Relaxed surfaces of SiAsZr2Se2 (P-4m2)

Miller indices refer to the conventional cell with roughly a = 3.7 Å, c = 8.2 Å. A slab's termination, or an adsorbate's site, needn't be the most stable one. Unless it was free, the lattice is the bulk crystal's, which may come from another functional.

A (001) slab (2 As, 4 Se, 2 Si and 4 Zr atoms), relaxed in RPBE:
12
Lattice="3.7424 0 0 0 3.7424 0 0 0 29.7349" pbc="T T F"
Se 0 1.871 7.369
Zr 1.871 0 8.516
Si 0 0 10.614
As 1.871 1.871 10.615
Zr 0 1.871 12.745
Se 1.871 0 13.793
Se 0 1.871 15.942
Zr 1.871 0 16.99
Si 0 0 19.121
As 1.871 1.871 19.12
Zr 0 1.871 21.219
Se 1.871 0 22.365

A (001) slab with CO added as an adsorbate (8 As, 1 C, 1 O, 16 Se, 8 Si and 16 Zr atoms), relaxed in RPBE with the first 24 atoms held:
50
Lattice="7.4848 0 0 0 7.4848 0 0 0 29.7349" pbc="T T F"
Se 0 1.871 6.119
Se 3.742 1.871 6.119
Se 0 5.614 6.119
Se 3.742 5.614 6.119
Zr 1.871 0 7.266
Zr 5.614 0 7.266
Zr 1.871 3.742 7.266
Zr 5.614 3.742 7.266
Si 0 0 9.364
Si 3.742 0 9.364
As 1.871 1.871 9.365
As 5.614 1.871 9.365
Si 0 3.742 9.364
Si 3.742 3.742 9.364
As 1.871 5.614 9.365
As 5.614 5.614 9.365
Zr 0 1.871 11.495
Zr 3.742 1.871 11.495
Zr 0 5.614 11.495
Zr 3.742 5.614 11.495
Se 1.871 0 12.543
Se 5.614 0 12.543
Se 1.871 3.742 12.543
Se 5.614 3.742 12.543
Se 0 1.872 14.762
Se 3.742 1.872 14.761
Se 0 5.614 14.76
Se 3.742 5.614 14.771
Zr 1.867 0.005 15.82
Zr 5.618 0.005 15.82
Zr 1.867 3.737 15.82
Zr 5.618 3.737 15.82
Si 3.742 0.009 17.927
Si 3.742 3.733 17.927
As 1.863 5.614 17.929
As 5.622 5.614 17.929
Si 0 0.007 17.955
As 1.859 1.871 17.956
As 5.625 1.871 17.956
Si 0 3.736 17.954
Zr 3.742 1.871 20.036
Zr 0 5.614 20.032
Zr 3.742 5.614 20.002
Zr 0 1.871 20.13
Se 1.916 3.784 21.185
Se 5.568 3.784 21.184
Se 1.916 7.444 21.185
Se 5.568 7.443 21.185
C 7.483 1.873 22.55
O 7.481 1.873 23.694

A (001) slab with CO added as an adsorbate (8 As, 1 C, 1 O, 16 Se, 8 Si and 16 Zr atoms), relaxed in RPBE with the first 24 atoms held:
50
Lattice="7.4848 0 0 0 7.4848 0 0 0 29.7349" pbc="T T F"
Se 0 1.871 6.119
Se 3.742 1.871 6.119
Se 0 5.614 6.119
Se 3.742 5.614 6.119
Zr 1.871 0 7.266
Zr 5.614 0 7.266
Zr 1.871 3.742 7.266
Zr 5.614 3.742 7.266
Si 0 0 9.364
Si 3.742 0 9.364
As 1.871 1.871 9.365
As 5.614 1.871 9.365
Si 0 3.742 9.364
Si 3.742 3.742 9.364
As 1.871 5.614 9.365
As 5.614 5.614 9.365
Zr 0 1.871 11.495
Zr 3.742 1.871 11.495
Zr 0 5.614 11.495
Zr 3.742 5.614 11.495
Se 1.871 0 12.543
Se 5.614 0 12.543
Se 1.871 3.742 12.543
Se 5.614 3.742 12.543
Se 0 1.871 14.786
Se 3.743 1.871 14.786
Se 0 5.614 14.786
Se 3.743 5.614 14.786
Zr 1.872 0 15.844
Zr 5.614 0 15.844
Zr 1.872 3.743 15.844
Zr 5.614 3.743 15.844
Si 0 0 17.966
Si 3.743 0 17.966
As 1.872 1.871 17.967
As 5.614 1.871 17.967
Si 0 3.743 17.966
Si 3.743 3.743 17.966
As 1.872 5.614 17.967
As 5.614 5.614 17.967
Zr 0.001 1.872 20.063
Zr 3.743 1.872 20.063
Zr 0.001 5.614 20.063
Zr 3.743 5.614 20.063
Se 1.872 0.001 21.212
Se 5.614 0 21.213
Se 1.872 3.743 21.212
Se 5.614 3.743 21.212
C 0.557 6.973 25.6
O 0.199 0.562 25.731
